Relaxed structures from a DFT study of the reaction Hf* + 2 Al(CH3)3(g) → [2 Al in Hf's place, with 2 CH3 adsorbed]* + Hf(CH3)4(g) at a top Hf atom (originally bonded to 6 O) on bare monoclinic HfO2(-111)

They can include metastable forms and reference structures, such as a clean host or a free molecule. Learned potentials proposed many of the starting structures, and made any amorphous part.

A slab (Al2C2H6Hf35O72), relaxed in r2SCAN+rVV10 with the first 36 atoms held:
117
Lattice="11.8704 0 0 -4.9449 11.0328 0 0 0 27.5" pbc="T T F"
O 7.925 3.174 6
O 2.319 6.852 6
O -3.286 10.529 6
O 10.59 0.415 6.448
O 4.985 4.093 6.448
O -0.62 7.771 6.448
O 4.385 0.5 6.553
O -1.22 4.177 6.553
O 5.045 7.855 6.553
O 8.164 0.628 6.949
Hf 9.442 2.306 6.904
O 2.559 4.306 6.949
Hf 3.837 5.984 6.904
O -3.046 7.983 6.949
Hf -1.768 9.662 6.904
O 1.771 1.988 7.136
O 8.036 5.665 7.136
O 2.431 9.343 7.136
Hf 3.791 2.556 7.16
Hf -1.815 6.234 7.16
Hf 4.451 9.911 7.16
Hf 6.25 0.095 7.445
Hf 0.579 0.316 7.425
Hf 0.645 3.773 7.445
Hf 6.844 3.994 7.425
Hf 6.91 7.45 7.445
Hf 1.239 7.671 7.425
O 5.826 2.099 7.943
O 0.221 5.776 7.943
O 6.486 9.454 7.943
O -0.571 2.208 8.154
O 5.695 5.886 8.154
O 0.089 9.564 8.154
O 8.513 3.061 8.492
O 2.908 6.738 8.492
O -2.697 10.416 8.492
O 3.746 2.941 9.118
O -1.871 6.573 9.133
O 4.401 10.264 9.133
O 6.636 0.177 9.491
O 1.031 3.852 9.494
O 7.307 7.529 9.507
O 0.252 0.269 9.72
O 6.494 3.958 9.73
O 0.887 7.626 9.724
Hf 5.502 2.028 10.041
Hf -0.13 5.701 10.042
Hf 6.129 9.383 10.029
O 4.203 0.436 10.113
Hf -0.287 2.231 10.245
O -1.375 4.084 10.246
O 4.876 7.786 10.183
Hf 5.998 5.92 10.296
Hf 0.386 9.6 10.274
O 9.645 1.673 10.539
Hf 8.522 3.5 10.518
Hf 2.927 7.235 10.499
Hf -2.648 10.885 10.455
O 4.061 5.366 10.623
O -1.556 9.026 10.635
Hf 2.774 3.797 10.715
Hf 8.347 0.131 10.767
Hf -2.839 7.413 10.754
O 1.812 1.852 11.039
O 2.444 9.215 11.021
O 8.072 5.482 11.087
O 7.228 1.948 11.235
O 1.616 5.602 11.264
O -3.988 9.301 11.286
O 4.435 2.845 11.632
O -1.128 6.495 11.647
O 5.19 10.251 11.643
O 0.437 10.297 12.216
O -0.273 2.411 12.266
O 6.119 6.489 12.277
O 3.312 7.252 12.618
O -2.38 11.004 12.588
O 8.004 0.027 12.84
O 8.955 3.524 12.772
O 2.351 3.753 12.844
O -3.142 7.401 12.85
O 0.869 7.638 12.974
Hf 1.506 1.734 13.165
O 6.459 3.875 13.291
Hf 2.049 5.78 13.329
Hf 2.118 9.215 13.265
Hf -3.589 9.404 13.322
Hf 7.811 5.467 13.381
Al 10.439 2.79 13.515
Hf 7.58 2.06 13.6
Hf 4.478 3.303 13.571
Hf -1.038 7.158 13.564
Hf 5.157 10.506 13.611
O 0.308 0.17 13.789
Hf -0.491 10.913 13.836
O 5.638 1.565 13.893
Hf 5.155 7.131 13.868
O 6.431 8.824 13.881
O 9.598 1.375 14.112
O 3.916 5.312 14.192
O -1.702 9.063 14.176
O 3.21 1.764 14.307
O 3.955 9.005 14.306
O -2.097 5.588 14.412
O 0.452 5.906 14.581
O -0.277 3.295 14.68
O 0.967 9.919 14.707
O 6.668 6.217 14.773
Al -0.715 4.816 15.407
C 7.71 2.731 15.737
H 8.591 3.323 16.02
H 6.838 3.27 16.123
H 7.799 1.801 16.32
C -0.903 5.021 17.327
H -1.134 6.052 17.611
H -1.701 4.394 17.733
H 0.016 4.742 17.851

A slab (Al2C2H6Hf35O72), relaxed in r2SCAN+rVV10 with the first 36 atoms held:
117
Lattice="11.8704 0 0 -4.9449 11.0328 0 0 0 27.5" pbc="T T F"
O 7.925 3.174 6
O 2.319 6.852 6
O -3.286 10.529 6
O 10.59 0.415 6.448
O 4.985 4.093 6.448
O -0.62 7.771 6.448
O 4.385 0.5 6.553
O -1.22 4.177 6.553
O 5.045 7.855 6.553
O 8.164 0.628 6.949
Hf 9.442 2.306 6.904
O 2.559 4.306 6.949
Hf 3.837 5.984 6.904
O -3.046 7.983 6.949
Hf -1.768 9.662 6.904
O 1.771 1.988 7.136
O 8.036 5.665 7.136
O 2.431 9.343 7.136
Hf 3.791 2.556 7.16
Hf -1.815 6.234 7.16
Hf 4.451 9.911 7.16
Hf 6.25 0.095 7.445
Hf 0.579 0.316 7.425
Hf 0.645 3.773 7.445
Hf 6.844 3.994 7.425
Hf 6.91 7.45 7.445
Hf 1.239 7.671 7.425
O 5.826 2.099 7.943
O 0.221 5.776 7.943
O 6.486 9.454 7.943
O -0.571 2.208 8.154
O 5.695 5.886 8.154
O 0.089 9.564 8.154
O 8.513 3.061 8.492
O 2.908 6.738 8.492
O -2.697 10.416 8.492
O 3.734 2.889 9.134
O -1.867 6.582 9.126
O 4.394 10.243 9.13
O 6.636 0.19 9.502
O 1.039 3.86 9.489
O 7.303 7.518 9.503
O 0.233 0.269 9.74
O 6.502 3.935 9.741
O 0.88 7.624 9.717
Hf 5.492 2.026 10.039
Hf -0.115 5.705 10.021
Hf 6.138 9.381 10.041
O 4.21 0.437 10.195
O -1.409 4.123 10.151
O 4.884 7.775 10.183
Hf -0.291 2.258 10.274
Hf 5.985 5.907 10.278
Hf 0.368 9.599 10.269
Hf 8.555 3.511 10.516
Hf 2.939 7.23 10.488
Hf -2.677 10.895 10.498
O 9.655 1.658 10.577
O 4.047 5.343 10.571
O -1.577 9.035 10.576
Hf 8.377 0.07 10.748
Hf 2.764 3.769 10.735
Hf -2.838 7.436 10.738
O 2.399 9.193 11.037
O 1.744 1.84 11.085
O 8.059 5.478 11.088
O 1.632 5.619 11.249
O 7.229 1.926 11.309
O -3.992 9.274 11.27
O 4.5 2.882 11.643
O -1.074 6.596 11.619
O 5.148 10.198 11.653
O -0.203 2.927 12.195
O 6.029 6.391 12.278
O 0.371 10.079 12.283
O 3.246 7.247 12.59
O -2.41 10.954 12.615
O 8.989 3.458 12.71
O 2.423 3.713 12.832
O -3.167 7.384 12.828
O 3.072 11.017 12.812
Hf 1.289 1.841 13.266
Hf 7.715 5.443 13.344
Hf 2.029 5.717 13.298
Hf -3.612 9.378 13.316
Hf 7.608 1.983 13.384
Hf 2.052 9.16 13.351
O 0.168 0.156 13.509
Al -1.106 3.85 13.512
Hf 4.437 3.23 13.607
O 6.513 3.782 13.572
Hf -1.118 6.949 13.582
O 0.117 5.19 13.703
O 0.901 7.491 13.651
Hf 5.086 10.497 13.67
O 6.371 8.811 13.845
O 5.651 1.499 13.852
Hf 5.098 7.115 13.871
Hf -0.566 10.847 13.862
O 3.896 5.281 14.22
O -2.241 5.35 14.183
O -1.747 8.998 14.221
O 3.154 1.736 14.304
O 3.907 8.966 14.336
O 9.246 1.298 14.492
O -0.213 2.652 14.623
O 6.637 6.26 14.765
O 0.968 9.989 14.762
Al 10.504 1.802 15.718
H 5.969 10.08 15.97
C 11.162 0.034 16.389
H 0.386 0.035 16.455
H 9.296 3.93 16.558
C 9.729 3.036 17.023
H 5.839 10.996 17.416
H 8.933 2.564 17.608
H -1.399 3.399 17.74

A slab (Al2C2H6Hf35O72), relaxed in r2SCAN+rVV10 with the first 36 atoms held:
117
Lattice="11.8704 0 0 -4.9449 11.0328 0 0 0 27.5" pbc="T T F"
O 7.925 3.174 6
O 2.319 6.852 6
O -3.286 10.529 6
O 10.59 0.415 6.448
O 4.985 4.093 6.448
O -0.62 7.771 6.448
O 4.385 0.5 6.553
O -1.22 4.177 6.553
O 5.045 7.855 6.553
O 8.164 0.628 6.949
Hf 9.442 2.306 6.904
O 2.559 4.306 6.949
Hf 3.837 5.984 6.904
O -3.046 7.983 6.949
Hf -1.768 9.662 6.904
O 1.771 1.988 7.136
O 8.036 5.665 7.136
O 2.431 9.343 7.136
Hf 3.791 2.556 7.16
Hf -1.815 6.234 7.16
Hf 4.451 9.911 7.16
Hf 6.25 0.095 7.445
Hf 0.579 0.316 7.425
Hf 0.645 3.773 7.445
Hf 6.844 3.994 7.425
Hf 6.91 7.45 7.445
Hf 1.239 7.671 7.425
O 5.826 2.099 7.943
O 0.221 5.776 7.943
O 6.486 9.454 7.943
O -0.571 2.208 8.154
O 5.695 5.886 8.154
O 0.089 9.564 8.154
O 8.513 3.061 8.492
O 2.908 6.738 8.492
O -2.697 10.416 8.492
O 3.742 2.918 9.136
O -1.875 6.59 9.133
O 4.401 10.25 9.113
O 6.634 0.209 9.492
O 1.037 3.839 9.503
O 7.299 7.488 9.494
O 0.244 0.282 9.715
O 6.506 3.949 9.737
O 0.887 7.621 9.722
Hf 5.462 2.023 10.033
Hf -0.136 5.722 10.037
Hf 6.174 9.362 10.035
O 4.196 0.433 10.153
Hf -0.286 2.227 10.25
O -1.373 4.092 10.219
O 4.886 7.779 10.219
Hf 5.999 5.914 10.292
Hf 0.387 9.603 10.273
O 9.619 1.694 10.535
Hf 8.549 3.548 10.493
Hf 2.931 7.218 10.495
Hf -2.681 10.835 10.495
O 4.047 5.349 10.59
O -1.523 9.023 10.641
Hf 8.379 0.094 10.695
Hf 2.766 3.788 10.742
Hf -2.857 7.459 10.786
O 2.448 9.201 10.992
O 1.809 1.828 11.077
O 8.078 5.502 11.1
O -3.971 9.277 11.185
O 7.21 1.963 11.293
O 1.616 5.591 11.271
O -1.137 6.495 11.639
O 5.187 10.286 11.59
O 4.487 2.881 11.677
O 0.482 10.327 12.215
O -0.306 2.417 12.276
O 6.077 6.354 12.296
O 3.324 7.239 12.621
O 8.943 3.537 12.724
O -2.432 10.959 12.673
O 3.083 11.029 12.763
O 2.337 3.734 12.857
O -3.144 7.439 12.897
O 0.894 7.612 12.978
Hf 1.486 1.71 13.18
Hf 7.545 1.993 13.319
Hf 2.056 5.762 13.335
Hf 2.13 9.193 13.252
Hf 7.815 5.513 13.398
Al 10.396 2.79 13.523
Hf 4.48 3.294 13.63
O 6.531 3.838 13.552
Hf -1.018 7.125 13.552
O 6.34 8.813 13.615
Hf 5.14 10.521 13.561
Hf -3.577 9.411 13.662
O 0.202 0.218 13.766
Hf 5.151 7.155 13.85
Hf -0.465 10.875 13.844
O 5.709 1.56 14.004
O -1.49 9.019 14.093
O 9.412 1.45 14.156
O 3.911 5.282 14.209
O 3.243 1.755 14.295
O 3.95 9.032 14.309
O -2.118 5.551 14.422
O 0.452 5.854 14.572
O -0.341 3.255 14.72
O 1.04 9.933 14.703
O 6.683 6.304 14.782
Al -0.732 4.798 15.42
C -3.641 9.442 15.884
H -3.345 8.453 16.26
H 7.247 9.669 16.309
H -2.932 10.158 16.321
C -0.923 5.039 17.335
H -1.08 6.088 17.603
H -1.773 4.481 17.738
H -0.036 4.698 17.876

A slab (Al2C2H6Hf35O72), relaxed in r2SCAN+rVV10 with the first 36 atoms held:
117
Lattice="11.8704 0 0 -4.9449 11.0328 0 0 0 27.5" pbc="T T F"
O 7.925 3.174 6
O 2.319 6.852 6
O -3.286 10.529 6
O 10.59 0.415 6.448
O 4.985 4.093 6.448
O -0.62 7.771 6.448
O 4.385 0.5 6.553
O -1.22 4.177 6.553
O 5.045 7.855 6.553
O 8.164 0.628 6.949
Hf 9.442 2.306 6.904
O 2.559 4.306 6.949
Hf 3.837 5.984 6.904
O -3.046 7.983 6.949
Hf -1.768 9.662 6.904
O 1.771 1.988 7.136
O 8.036 5.665 7.136
O 2.431 9.343 7.136
Hf 3.791 2.556 7.16
Hf -1.815 6.234 7.16
Hf 4.451 9.911 7.16
Hf 6.25 0.095 7.445
Hf 0.579 0.316 7.425
Hf 0.645 3.773 7.445
Hf 6.844 3.994 7.425
Hf 6.91 7.45 7.445
Hf 1.239 7.671 7.425
O 5.826 2.099 7.943
O 0.221 5.776 7.943
O 6.486 9.454 7.943
O -0.571 2.208 8.154
O 5.695 5.886 8.154
O 0.089 9.564 8.154
O 8.513 3.061 8.492
O 2.908 6.738 8.492
O -2.697 10.416 8.492
O 3.731 2.928 9.136
O -1.871 6.565 9.128
O 4.405 10.244 9.122
O 6.632 0.203 9.493
O 1.032 3.842 9.506
O 7.307 7.531 9.503
O 0.249 0.276 9.715
O 6.497 3.95 9.738
O 0.87 7.621 9.722
Hf 5.46 2.045 10.021
Hf 6.144 9.364 10.025
O 4.203 0.434 10.13
Hf -0.101 5.705 10.051
O -1.369 4.082 10.243
O 4.881 7.783 10.195
Hf -0.296 2.228 10.26
Hf 5.986 5.929 10.316
Hf 0.385 9.596 10.283
O 9.617 1.676 10.533
Hf 8.543 3.541 10.501
Hf 2.912 7.208 10.509
Hf -2.655 10.883 10.454
O 4.059 5.35 10.588
O -1.554 9.026 10.635
Hf 8.362 0.083 10.709
Hf -2.838 7.411 10.74
Hf 2.752 3.823 10.78
O 2.432 9.2 10.993
O 1.8 1.852 11.053
O 8.052 5.497 11.08
O 7.207 1.955 11.284
O 1.627 5.605 11.271
O -3.987 9.31 11.274
O -1.152 6.475 11.631
O 5.207 10.273 11.613
O 4.467 2.861 11.66
O 0.446 10.284 12.234
O -0.313 2.35 12.314
O 6.068 6.437 12.314
O 3.329 7.271 12.583
O -2.392 10.991 12.583
O 8.944 3.516 12.708
O -3.161 7.419 12.828
O 3.054 11.016 12.758
O 2.31 3.724 12.903
O 0.846 7.627 12.969
Hf 1.528 1.718 13.158
Hf 7.551 1.97 13.311
Hf 2.127 9.154 13.292
Hf -3.604 9.399 13.321
Hf 7.731 5.525 13.414
Al 10.379 2.787 13.533
O 6.538 3.805 13.527
Hf 2.09 5.854 13.511
Hf -1.067 7.132 13.539
Hf 4.493 3.247 13.608
Hf 5.172 10.546 13.577
O 0.302 0.184 13.834
O 6.403 8.835 13.814
Hf 5.045 7.145 13.924
Hf -0.481 10.859 13.865
O 5.725 1.508 14.001
O 4.078 5.18 14.031
O 9.411 1.426 14.158
O -1.708 9.058 14.18
O 3.247 1.698 14.315
O 3.991 9.109 14.271
O -2.238 5.61 14.43
O 0.286 5.833 14.49
O 0.978 9.878 14.731
O -0.484 3.28 14.807
O 6.627 6.292 14.809
Al -0.873 4.845 15.429
C 2.702 6.962 15.481
H 2.101 7.806 15.835
H 3.705 7.137 15.914
H 2.355 6.082 16.049
C -1.006 5.183 17.337
H -1.085 6.251 17.563
H -1.884 4.703 17.778
H -0.135 4.805 17.88

A slab (Al2C2H6Hf35O72), relaxed in r2SCAN+rVV10 with the first 36 atoms held:
117
Lattice="11.8704 0 0 -4.9449 11.0328 0 0 0 27.5" pbc="T T F"
O 7.925 3.174 6
O 2.319 6.852 6
O -3.286 10.529 6
O 10.59 0.415 6.448
O 4.985 4.093 6.448
O -0.62 7.771 6.448
O 4.385 0.5 6.553
O -1.22 4.177 6.553
O 5.045 7.855 6.553
O 8.164 0.628 6.949
Hf 9.442 2.306 6.904
O 2.559 4.306 6.949
Hf 3.837 5.984 6.904
O -3.046 7.983 6.949
Hf -1.768 9.662 6.904
O 1.771 1.988 7.136
O 8.036 5.665 7.136
O 2.431 9.343 7.136
Hf 3.791 2.556 7.16
Hf -1.815 6.234 7.16
Hf 4.451 9.911 7.16
Hf 6.25 0.095 7.445
Hf 0.579 0.316 7.425
Hf 0.645 3.773 7.445
Hf 6.844 3.994 7.425
Hf 6.91 7.45 7.445
Hf 1.239 7.671 7.425
O 5.826 2.099 7.943
O 0.221 5.776 7.943
O 6.486 9.454 7.943
O -0.571 2.208 8.154
O 5.695 5.886 8.154
O 0.089 9.564 8.154
O 8.513 3.061 8.492
O 2.908 6.738 8.492
O -2.697 10.416 8.492
O 3.728 2.915 9.136
O -1.856 6.593 9.131
O 4.406 10.244 9.129
O 6.631 0.186 9.488
O 1.039 3.852 9.505
O 7.314 7.535 9.501
O 0.247 0.273 9.747
O 6.489 3.944 9.739
O 0.892 7.625 9.725
Hf 5.467 2.025 10.033
Hf -0.109 5.704 10.037
Hf 6.159 9.377 10.035
O 4.189 0.442 10.147
O -1.398 4.111 10.156
O 4.884 7.789 10.185
Hf -0.302 2.253 10.284
Hf 5.991 5.924 10.274
Hf 0.375 9.599 10.271
O 9.622 1.665 10.522
Hf 8.537 3.528 10.476
Hf 2.936 7.226 10.498
Hf -2.671 10.9 10.51
O 4.055 5.358 10.602
O -1.554 9.034 10.612
Hf 8.371 0.085 10.72
Hf 2.766 3.782 10.755
Hf -2.813 7.422 10.759
O 8.065 5.505 11.039
O 2.437 9.205 11.017
O 1.735 1.864 11.135
O 7.188 1.902 11.273
O 1.634 5.607 11.279
O -3.981 9.262 11.298
O -1.081 6.513 11.643
O 5.201 10.261 11.644
O 4.483 2.872 11.665
O 0.46 10.264 12.227
O -0.379 2.706 12.266
O 6.098 6.438 12.262
O 8.811 3.489 12.572
O 3.332 7.298 12.622
O -2.372 10.914 12.61
O 8.049 0.016 12.816
O 2.401 3.774 12.869
O -3.117 7.35 12.872
O 0.874 7.57 13.123
Hf 1.321 1.886 13.322
Hf 7.559 1.993 13.315
Hf 7.797 5.429 13.289
Hf 2.123 5.779 13.35
Hf 2.116 9.186 13.28
Hf -3.551 9.369 13.339
O 6.49 3.814 13.543
Al 10.388 3.23 13.618
Hf 4.455 3.26 13.63
Hf -1.019 6.926 13.623
Hf 5.149 10.606 13.61
O 0.255 0.188 13.726
O 6.412 8.877 13.848
Hf -0.517 10.854 13.836
Hf 5.2 7.163 13.865
O 5.67 1.52 13.953
O -2.033 5.132 14.009
O 9.479 1.645 14.142
O 3.993 5.331 14.175
O -1.672 8.942 14.203
O 3.19 1.723 14.266
O 3.971 9.08 14.31
O 0.079 2.974 14.628
O 0.511 5.668 14.569
O 6.748 6.277 14.728
O 0.979 9.902 14.713
Al 0.402 4.305 15.81
H 2.896 3.457 16.089
C 2.193 4.099 16.631
H 9.803 4.295 16.655
H 2.709 5.044 16.826
C -1.092 4.589 17.053
H -1.188 5.642 17.343
H 2.06 3.618 17.607
H -0.946 4.033 17.985
